Relaxed structures: Ru(0001) on Nb2O5(110) (B-type pentoxide structure)

The metal film is strained to fit the substrate, and the learned potential PET-MAD placed it. DFT then relaxed the substrate's upper half and the film's two nearest planes, with the rest of the film rigid.

The substrate's slab alone (8 Nb and 20 O atoms), relaxed in r2SCAN+rVV10:
28
Lattice="5.5486 0 0 -1.6601 6.6307 0 0 0 27.9057" pbc="T T F"
O -0.349 4.59 5.5
O 0.239 0.98 5.635
Nb 0.198 2.82 6.123
O 2.701 0.565 6.574
O 1.877 3.055 6.653
Nb -0.657 6.073 6.728
O 4.564 2.692 7.504
O 3.436 5.454 7.614
Nb 2.927 1.779 7.975
O 0.596 5.135 8.111
O 1.062 0.92 8.455
O 3.86 0.566 9.093
O 2.501 3.235 9.247
Nb 2.033 5.09 9.238
Nb 0.161 1.072 10.203
O -0.207 2.877 10.216
O 3.901 5.551 10.235
O 1.152 5.213 10.954
O 1.628 0.997 11.316
Nb -0.715 4.404 11.419
O 4.346 0.672 11.787
O 3.212 3.457 11.886
Nb 2.87 0.073 12.669
O 0.334 3.102 12.764
O -0.51 5.585 12.83
Nb 2.019 3.324 13.265
O 1.967 5.168 13.756
O 2.572 1.555 13.894

The strained film alone (24 Ru atoms), relaxed in r2SCAN+rVV10:
24
Lattice="5.5486 0 0 -1.6601 6.6307 0 0 0 27.9057" pbc="T T F"
Ru 2.406 0.431 16.075
Ru 5.181 0.431 16.075
Ru 0.928 2.642 16.075
Ru 3.703 2.642 16.075
Ru -0.55 4.852 16.075
Ru 2.224 4.852 16.075
Ru -0.458 1.944 18.145
Ru 2.317 1.944 18.145
Ru 0.838 4.154 18.145
Ru 3.613 4.154 18.145
Ru -0.64 6.364 18.145
Ru 2.135 6.364 18.145
Ru 2.4 0.428 20.29
Ru 5.174 0.428 20.29
Ru 0.922 2.638 20.29
Ru 3.696 2.638 20.29
Ru -0.556 4.848 20.29
Ru 2.218 4.848 20.29
Ru -0.435 1.902 22.418
Ru 2.339 1.902 22.418
Ru 0.861 4.112 22.418
Ru 3.636 4.112 22.418
Ru -0.617 6.322 22.418
Ru 2.158 6.322 22.418
